Relaxed point defects in HfNb3Si2Fe2Mn4 (Cm)

Each is one defect in a periodic cell, named by the atoms that it adds and removes. Nearby atoms may have rearranged, and its site needn't be the most stable one. Unless it was free, the lattice is the bulk crystal's, which may come from another functional.

One Hf vacancy (Fe8Hf3Mn16Nb12Si8, net moment 1.6 μB), relaxed in r2SCAN:
47
Lattice="-0.0024 4.9549 7.9167 0.0024 4.9549 -7.9167 -8.4467 -4.9549 -0.0003" pbc="T T T"
Mn -7.709 1.254 -5.933
Fe -5.659 2.466 -5.95
Mn -3.507 3.747 -5.924
Fe -1.425 4.96 -5.932
Nb -5.643 0.006 -4.439
Nb -1.402 2.484 -4.443
Si -8.439 0.013 -3.956
Si -4.232 2.496 -3.972
Nb -7.082 2.469 -3.485
Nb -2.766 4.98 -3.49
Mn -4.943 -1.214 -1.982
Fe -7.008 0.013 -1.98
Mn -4.98 1.323 -1.987
Mn -0.728 1.27 -1.99
Fe -2.835 2.616 -1.988
Mn -0.698 3.7 -1.983
Mn -0.715 6.234 -1.979
Nb -6.981 -2.567 -0.494
Nb -2.83 0.009 -0.533
Nb -7.029 2.549 -0.483
Nb -2.804 4.966 -0.499
Si -8.438 0.018 -0.008
Si -4.224 2.498 0.003
Si -8.438 4.953 -0.003
Si -4.209 7.431 -0.011
Hf -5.637 0.01 0.495
Hf -1.402 2.469 0.494
Hf -1.41 7.449 0.505
Mn -5.641 4.959 0.579
Mn -7.728 -1.275 1.974
Mn -3.502 1.221 1.994
Mn -7.721 1.275 1.994
Fe -5.654 2.495 1.981
Mn -7.713 3.704 2.003
Mn -3.53 3.745 1.982
Fe -1.451 4.954 1.972
Mn -3.525 6.173 1.983
Nb -5.643 0.011 3.46
Nb -1.417 2.481 3.466
Si -0.007 4.954 3.946
Si -4.231 2.464 3.967
Nb -2.831 4.968 4.432
Nb -7.033 2.481 4.458
Fe -6.983 -0.128 5.938
Mn -4.895 1.08 5.949
Fe -2.795 2.484 5.924
Mn -0.734 3.705 5.925

One Nb vacancy (Fe8Hf4Mn16Nb11Si8, net moment 3.1 μB), relaxed in r2SCAN:
47
Lattice="-0.0024 4.9549 7.9167 0.0024 4.9549 -7.9167 -8.4467 -4.9549 -0.0003" pbc="T T T"
Mn -7.723 1.267 -5.932
Fe -5.652 2.476 -5.935
Mn -3.5 3.739 -5.934
Fe -1.422 4.96 -5.917
Nb -5.626 0.01 -4.47
Nb -1.409 2.468 -4.463
Si -8.444 0.005 -3.966
Si -4.214 2.485 -3.961
Nb -7.025 2.486 -3.47
Nb -2.81 4.968 -3.489
Fe -6.989 -0.128 -2.001
Mn -4.9 1.112 -2.005
Mn -0.719 1.274 -1.991
Fe -2.788 2.466 -1.98
Mn -0.728 3.7 -2
Mn -4.938 3.758 -1.994
Mn -0.739 6.236 -1.992
Nb -7.093 -2.479 -0.509
Nb -7.037 2.457 -0.531
Nb -2.818 4.967 -0.525
Mn -2.757 0.026 -0.404
Si 0 0.016 -0.005
Si -4.229 2.495 -0.015
Si -0.003 4.95 -0.001
Si -4.221 7.383 0.026
Hf -5.61 -0.017 0.494
Hf -1.433 2.46 0.482
Hf -5.638 4.957 0.498
Hf -1.426 7.474 0.471
Mn -7.726 -1.268 1.99
Mn -3.502 1.22 1.983
Mn -7.726 1.265 1.968
Fe -5.659 2.469 1.966
Mn -7.733 3.686 1.966
Mn -3.505 3.748 1.99
Fe -1.438 4.955 1.965
Mn -3.489 6.165 1.996
Nb -5.635 0.009 3.46
Nb -1.412 2.496 3.466
Si -4.229 2.489 3.942
Si -0.002 4.967 3.944
Nb -7.087 2.469 4.419
Nb -2.769 4.983 4.494
Fe -7.013 0.017 5.919
Mn -4.993 1.334 5.926
Fe -2.848 2.644 5.936
Mn -0.713 3.719 5.929

One Mn vacancy (Fe8Hf4Mn15Nb12Si8, net moment 0.7 μB), relaxed in r2SCAN:
47
Lattice="-0.0024 4.9549 7.9167 0.0024 4.9549 -7.9167 -8.4467 -4.9549 -0.0003" pbc="T T T"
Mn -7.731 1.261 -5.931
Fe -5.643 2.424 -5.926
Mn -3.487 3.651 -5.926
Fe -1.437 4.94 -5.938
Nb -5.688 -0.025 -4.411
Nb -1.354 2.479 -4.414
Si -4.233 2.465 -3.962
Si -0.008 4.951 -3.965
Nb -7.044 2.487 -3.47
Nb -2.816 4.951 -3.477
Mn -4.946 -1.21 -1.999
Fe -7.011 0.004 -1.995
Mn -4.94 1.217 -1.997
Mn -0.71 1.266 -1.973
Fe -2.788 2.477 -1.996
Mn -4.943 3.738 -1.983
Mn -0.716 3.693 -1.983
Mn -0.71 6.224 -1.995
Nb -2.804 4.925 -0.587
Nb -7.048 -2.47 -0.521
Nb -2.817 -0.004 -0.532
Nb -7.037 2.478 -0.524
Si -4.248 -2.447 -0.028
Si -8.432 -0.002 -0.009
Si -4.225 2.481 -0.001
Si -8.443 4.945 0.002
Hf -5.625 0.003 0.504
Hf -1.416 2.485 0.512
Hf -5.643 4.958 0.496
Hf -1.395 7.416 0.489
Mn -7.718 -1.272 1.986
Mn -3.502 1.215 1.987
Mn -7.721 1.259 1.987
Fe -5.651 2.48 1.981
Mn -7.725 3.681 1.987
Mn -3.518 3.842 1.996
Fe -1.449 5.01 1.987
Nb -5.629 -0.003 3.489
Nb -1.418 2.482 3.485
Si -8.442 -0.003 3.96
Si -4.233 2.48 3.952
Nb -7.037 2.473 4.455
Nb -2.814 4.947 4.462
Fe -7.012 0.003 5.933
Mn -4.937 1.214 5.941
Fe -2.791 2.481 5.926
Mn -0.722 3.696 5.933

One Fe vacancy (Fe7Hf4Mn16Nb12Si8, net moment 0.7 μB), relaxed in r2SCAN:
47
Lattice="-0.0024 4.9549 7.9167 0.0024 4.9549 -7.9167 -8.4467 -4.9549 -0.0003" pbc="T T T"
Mn -7.726 1.27 -5.931
Fe -5.658 2.482 -5.937
Mn -3.506 3.744 -5.927
Fe -1.429 4.955 -5.935
Nb -5.644 0 -4.428
Nb -1.421 2.553 -4.416
Si -8.44 0 -3.961
Si -4.236 2.481 -3.96
Nb -7.035 2.479 -3.467
Nb -2.825 4.955 -3.453
Mn -4.94 -1.215 -1.986
Fe -7.007 0 -2.001
Mn -4.94 1.215 -1.986
Mn -0.715 1.267 -1.99
Fe -2.792 2.477 -1.99
Mn -4.942 3.741 -1.978
Mn -0.718 3.691 -1.98
Mn -0.718 6.219 -1.98
Nb -2.845 4.955 -0.577
Nb -7.038 -2.479 -0.524
Nb -2.827 0 -0.546
Nb -7.038 2.479 -0.524
Si -4.223 -2.472 -0.001
Si -8.417 0 -0.035
Si -4.223 2.472 -0.001
Hf -5.635 0 0.506
Hf -1.413 2.442 0.488
Hf -5.628 4.955 0.509
Hf -1.413 7.468 0.488
Mn -7.785 -1.258 1.995
Mn -3.508 1.211 1.99
Mn -7.785 1.258 1.995
Fe -5.66 2.473 1.98
Mn -7.729 3.685 1.986
Mn -3.445 3.751 1.999
Mn -3.445 6.159 1.999
Nb -5.636 0 3.488
Nb -1.423 2.402 3.501
Si -4.238 2.474 3.957
Si -0.01 4.955 3.965
Nb -7.037 2.476 4.45
Nb -2.833 4.955 4.462
Fe -7.015 0 5.934
Mn -4.944 1.214 5.938
Fe -2.794 2.478 5.926
Mn -0.717 3.688 5.927
Si -8.447 0 7.914

One Si vacancy (Fe8Hf4Mn16Nb12Si7, net moment 0.5 μB), relaxed in r2SCAN:
47
Lattice="-0.0024 4.9549 7.9167 0.0024 4.9549 -7.9167 -8.4467 -4.9549 -0.0003" pbc="T T T"
Si -0.005 4.955 -7.869
Fe -5.665 2.472 -5.929
Mn -3.502 3.742 -5.932
Mn -7.76 1.248 -5.811
Fe -1.431 4.955 -5.839
Nb -5.6 0 -4.411
Nb -1.442 2.412 -4.436
Si -4.227 2.48 -3.962
Nb -7.006 2.55 -3.468
Nb -2.852 4.955 -3.484
Fe -7.011 0 -2.071
Mn -0.683 3.706 -2.088
Mn -0.683 6.203 -2.088
Mn -4.935 -1.216 -1.981
Mn -4.935 1.216 -1.981
Mn -0.712 1.26 -1.972
Fe -2.783 2.482 -1.997
Mn -4.937 3.74 -1.976
Nb -7.033 -2.487 -0.515
Nb -2.82 0 -0.521
Nb -7.033 2.487 -0.515
Nb -2.823 4.955 -0.543
Si -8.436 0 -0.049
Si -4.219 2.489 0
Si -4.219 7.421 0
Hf -5.633 0 0.499
Hf -1.408 2.484 0.492
Hf -5.641 4.955 0.53
Hf -1.408 7.426 0.492
Mn -7.732 -1.264 1.971
Mn -3.505 1.213 1.984
Mn -7.732 1.264 1.971
Fe -5.668 2.483 1.988
Mn -3.507 3.742 1.983
Fe -1.432 4.955 1.95
Mn -3.507 6.167 1.983
Mn -7.763 3.706 2.105
Nb -5.625 0 3.472
Nb -1.444 2.543 3.481
Si -4.229 2.475 3.955
Si -0.003 4.955 3.954
Nb -7.009 2.405 4.449
Nb -2.824 4.955 4.453
Mn -4.939 1.215 5.941
Fe -2.785 2.473 5.92
Mn -0.714 3.695 5.945
Fe -7.018 0 5.959
